Computed properties of LiCuAl2Se2S2 (C2)

LiCuAl2Se2S2 was modelled from LiCuAl2Se4 (I-4; itself a constructed crystal) by making a 1 + 1 superlattice of Se and S (001) planes.

The geometry is from HSE06 (VASP, 520 eV cutoff) under symmetry constraints. Values from r2SCAN (VASP) and the machine-learned potential PET-OMat-S follow a separate relaxation.

Computing times, on virtual CPUs of a shared Intel Xeon server
Method | k-points | One run
HSE06 (VASP) | 3×3×3 | not given
r2SCAN (VASP) | 5×5×5 | not given
r2SCAN+D4 (VASP) | 5×5×5 | not given
TASK (GPAW) | 5×5×5 | 78 s on 4 CPUs
DD-PBE0 (VASP) | 3×3×3 | not given
PET-OMat-S | n/a | under 1 s on 1 CPU
One run is the wall time to compute the 8-atom cell from scratch, at fixed geometry with those k-points, plus any analysis of its bands, orbitals and charges, which differs between methods. One run of DD-PBE0 (VASP) leaves out the run for its permittivity. Semilocal runs correct the energies, forces and stresses of HSE06 (VASP) for a coarse k-mesh, and a single run's time leaves them out.

The formation energy's elemental references include the S8 molecule. The HSE06 k-mesh is coarse, which can put its gap about 0.05 eV off.

{"space_group": "C2 (No. 5)", "abc_angstrom": [7.823, 10.648, 5.523], "angles": [90, 134.11, 90], "sites": [["Li", "2a", 0, 0.9853, 0], ["Al", "2a", 0, 0.4956, 0], ["Al", "2b", 0, 0.2539, 0.5], ["Cu", "2b", 0, 0.7631, 0.5], ["S", "4c", 0.2249, 0.3739, 0.4693], ["Se", "4c", 0.2482, 0.6272, 0.0047]]}

Property | Method and value
Band gap (eV) | HSE06 gives 3.36, r2SCAN gives 2.51
Formation energy (eV/atom) | HSE06 gives −1.102, r2SCAN gives −1.118, PET-OMat-S gives −0.950
Volume per atom (Å³) | HSE06 gives 20.64, r2SCAN gives 20.49, PET-OMat-S gives 20.90
Bulk modulus (GPa) | PET-OMat-S gives 56
Harmonic-mean electron mass (m_e) | HSE06 gives 0.303, r2SCAN gives 0.329

In HSE06 the gap is direct; the valence edge is mainly Cu d, Se p and S p.

At 0 K, PET-OMat-S finds no imaginary vibration in a supercell of 64 atoms.